Relaxed structures from a DFT study of Mo at the Σ3 (112)[1-10] symmetric tilt grain boundary in fcc Rh

They can include metastable forms and reference structures, such as a clean host or a free molecule. Learned potentials proposed many of the starting structures, and made any amorphous part.

A slab (MoRh127), relaxed in r2SCAN with the first 24 atoms held:
128
Lattice="5.3749 6.5829 0 -5.3749 6.5829 0 0 0 36.99" pbc="T T F"
Rh -4.706 7.118 16.522
Rh -2.018 7.118 16.522
Rh 0.669 7.118 16.522
Rh 3.356 7.118 16.522
Rh -0.675 2.756 17.149
Rh 2.013 2.756 17.149
Rh -0.675 9.339 17.149
Rh 2.013 9.339 17.149
Rh -2.019 4.884 17.958
Rh 0.669 4.884 17.958
Rh 3.357 4.884 17.958
Rh 0.669 11.467 17.958
Rh 0.669 1.593 19.028
Rh -2.018 8.175 19.028
Rh 0.669 8.175 19.028
Rh 3.356 8.175 19.028
Rh -3.362 6.047 19.837
Rh -0.675 6.047 19.837
Rh 2.013 6.048 19.837
Rh 4.7 6.047 19.837
Rh -2.019 3.826 20.464
Rh 0.669 3.826 20.464
Rh -2.018 10.409 20.464
Rh 0.669 10.409 20.464
Rh -3.363 5.004 6.499
Rh -0.675 5.004 6.499
Rh 2.012 5.004 6.499
Rh -0.675 11.587 6.499
Rh -4.708 7.145 7.218
Rh -2.021 7.145 7.218
Rh 0.667 7.145 7.218
Rh 3.354 7.145 7.218
Rh -0.676 2.736 7.862
Rh 2.012 2.736 7.862
Rh -0.676 9.319 7.862
Rh 2.012 9.319 7.862
Rh -2.019 4.941 8.715
Rh 0.668 4.941 8.715
Rh 3.356 4.941 8.715
Rh 0.668 11.524 8.715
Rh -3.364 7.164 9.511
Rh -0.676 7.164 9.511
Rh 2.011 7.164 9.511
Rh 4.699 7.164 9.511
Rh -2.019 2.762 10.222
Rh 0.669 2.762 10.222
Rh -2.019 9.345 10.222
Rh 0.669 9.345 10.222
Rh -3.362 4.943 11.013
Rh -0.675 4.943 11.013
Rh 2.013 4.943 11.013
Rh -0.675 11.526 11.013
Rh -4.706 7.135 11.809
Rh -2.019 7.135 11.809
Rh 0.669 7.135 11.809
Rh 3.356 7.135 11.809
Rh -0.675 2.758 12.544
Rh 2.013 2.758 12.544
Rh -0.675 9.341 12.544
Rh 2.013 9.341 12.544
Rh -2.019 4.954 13.349
Rh 0.669 4.954 13.349
Rh 3.356 4.954 13.349
Rh 0.669 11.536 13.349
Rh -3.362 7.14 14.149
Rh -0.675 7.14 14.149
Rh 2.013 7.14 14.149
Rh 4.7 7.141 14.149
Rh -2.019 2.742 14.849
Rh 0.669 2.742 14.849
Rh -2.019 9.325 14.849
Rh 0.669 9.325 14.849
Rh -3.362 4.951 15.679
Rh -0.675 4.951 15.679
Rh 2.012 4.951 15.679
Rh -0.675 11.534 15.679
Rh -0.675 1.657 21.308
Rh -3.364 8.242 21.307
Rh -0.675 8.244 21.305
Rh 2.014 8.242 21.307
Rh -4.708 6.031 22.137
Rh -2.017 6.032 22.13
Rh 0.667 6.032 22.13
Rh 3.358 6.031 22.137
Rh -0.675 3.845 22.842
Rh 2.014 3.846 22.84
Rh -0.675 10.431 22.844
Rh 2.011 10.429 22.84
Rh 0.669 1.658 23.641
Rh -2.019 8.244 23.638
Rh 0.668 8.244 23.638
Rh 3.356 8.241 23.642
Rh -3.351 6.046 24.421
Rh -0.675 6.044 24.439
Rh 2.001 6.046 24.421
Rh 4.7 6.049 24.45
Rh -2.022 3.842 25.187
Rh 0.672 3.842 25.187
Rh -2.019 10.428 25.183
Rh 0.668 10.427 25.183
Rh -0.675 1.652 25.979
Rh -3.36 8.227 25.975
Rh -0.674 8.21 25.968
Rh 2.01 8.227 25.975
Rh -4.726 6.049 26.795
Rh -2.025 6.046 26.763
Rh 0.674 6.046 26.763
Rh 3.375 6.049 26.796
Rh -0.677 3.875 27.489
Rh 2.024 3.875 27.486
Rh -0.676 10.444 27.484
Rh 1.998 10.458 27.486
Rh 0.672 1.649 28.275
Rh -2.016 8.222 28.272
Rh 0.665 8.223 28.272
Rh 3.351 8.232 28.274
Rh -3.388 6.021 29.125
Rh -0.676 6.016 29.142
Rh 2.035 6.02 29.124
Mo 4.7 6.046 29.124
Rh -2.028 3.841 29.772
Rh 0.675 3.842 29.773
Rh -2.009 10.453 29.784
Rh 0.653 10.452 29.785
Rh -0.676 1.526 30.509
Rh -3.367 8.258 30.499
Rh -0.676 8.294 30.489
Rh 2.016 8.258 30.499

A slab (MoRh127), relaxed in r2SCAN with the first 24 atoms held:
128
Lattice="5.3749 6.5829 0 -5.3749 6.5829 0 0 0 36.99" pbc="T T F"
Rh -4.706 7.118 16.522
Rh -2.018 7.118 16.522
Rh 0.669 7.118 16.522
Rh 3.356 7.118 16.522
Rh -0.675 2.756 17.149
Rh 2.013 2.756 17.149
Rh -0.675 9.339 17.149
Rh 2.013 9.339 17.149
Rh -2.019 4.884 17.958
Rh 0.669 4.884 17.958
Rh 3.357 4.884 17.958
Rh 0.669 11.467 17.958
Rh 0.669 1.593 19.028
Rh -2.018 8.175 19.028
Rh 0.669 8.175 19.028
Rh 3.356 8.175 19.028
Rh -3.362 6.047 19.837
Rh -0.675 6.047 19.837
Rh 2.013 6.048 19.837
Rh 4.7 6.047 19.837
Rh -2.019 3.826 20.464
Rh 0.669 3.826 20.464
Rh -2.018 10.409 20.464
Rh 0.669 10.409 20.464
Rh -3.363 5.001 6.495
Rh -0.675 5.001 6.495
Rh 2.012 5.001 6.495
Rh -0.675 11.584 6.495
Rh -4.708 7.143 7.214
Rh -2.021 7.143 7.214
Rh 0.667 7.143 7.214
Rh 3.354 7.143 7.214
Rh -0.676 2.734 7.859
Rh 2.012 2.733 7.859
Rh -0.676 9.316 7.859
Rh 2.012 9.316 7.859
Rh -2.019 4.938 8.712
Rh 0.668 4.938 8.712
Rh 3.356 4.938 8.712
Rh 0.668 11.521 8.712
Rh -3.364 7.161 9.508
Rh -0.676 7.161 9.508
Rh 2.011 7.161 9.508
Rh 4.699 7.161 9.508
Rh -2.019 2.759 10.219
Rh 0.669 2.759 10.219
Rh -2.019 9.342 10.219
Rh 0.669 9.342 10.219
Rh -3.362 4.94 11.011
Rh -0.675 4.94 11.011
Rh 2.013 4.94 11.011
Rh -0.675 11.523 11.01
Rh -4.706 7.133 11.807
Rh -2.019 7.133 11.807
Rh 0.669 7.133 11.807
Rh 3.356 7.133 11.807
Rh -0.675 2.756 12.542
Rh 2.013 2.756 12.542
Rh -0.675 9.339 12.542
Rh 2.013 9.339 12.542
Rh -2.019 4.952 13.347
Rh 0.669 4.952 13.347
Rh 3.356 4.952 13.347
Rh 0.669 11.535 13.347
Rh -3.362 7.139 14.148
Rh -0.675 7.139 14.148
Rh 2.013 7.139 14.148
Rh 4.7 7.139 14.148
Rh -2.018 2.741 14.848
Rh 0.669 2.741 14.848
Rh -2.018 9.324 14.848
Rh 0.669 9.324 14.848
Rh -3.362 4.95 15.678
Rh -0.675 4.95 15.678
Rh 2.013 4.95 15.678
Rh -0.675 11.533 15.678
Rh -0.675 1.656 21.309
Rh -3.363 8.242 21.309
Rh -0.675 8.242 21.309
Rh 2.012 8.239 21.309
Rh -4.708 6.033 22.137
Rh -2.019 6.037 22.137
Rh 0.671 6.032 22.137
Rh 3.356 6.033 22.137
Rh -0.679 3.848 22.827
Rh 2.014 3.848 22.838
Rh -0.677 10.431 22.838
Rh 2.016 10.431 22.827
Rh 0.671 1.659 23.642
Rh -2.019 8.247 23.643
Rh 0.666 8.242 23.642
Rh 3.356 8.244 23.645
Rh 2.013 6.046 24.449
Rh 4.7 6.046 24.449
Rh -3.362 6.051 24.443
Rh -0.675 6.051 24.443
Rh -2.019 3.84 25.172
Rh 0.657 3.843 25.151
Rh -2.019 10.43 25.185
Rh 0.68 10.427 25.151
Rh -0.67 1.655 25.984
Rh -3.362 8.238 25.98
Rh -0.676 8.238 25.98
Rh 2.008 8.238 25.984
Rh -2.018 6.027 26.753
Rh -4.705 6.054 26.767
Rh 0.668 6.054 26.767
Rh 3.356 6.058 26.772
Rh -0.67 3.872 27.472
Rh 2.024 3.873 27.524
Rh -0.689 10.457 27.525
Rh 2.004 10.455 27.472
Rh 0.675 1.662 28.286
Rh -2.02 8.238 28.285
Rh 0.661 8.246 28.286
Rh 3.355 8.236 28.286
Rh -3.361 6.022 29.108
Rh -0.677 6.021 29.108
Rh 2.031 6.032 29.147
Rh 4.68 6.031 29.147
Mo -2.021 10.386 29.706
Rh -2.02 3.855 29.774
Rh 0.679 3.858 29.797
Rh 0.655 10.443 29.798
Rh -0.682 1.723 30.507
Rh -3.36 8.327 30.52
Rh -0.679 8.327 30.52
Rh 2.018 8.306 30.507
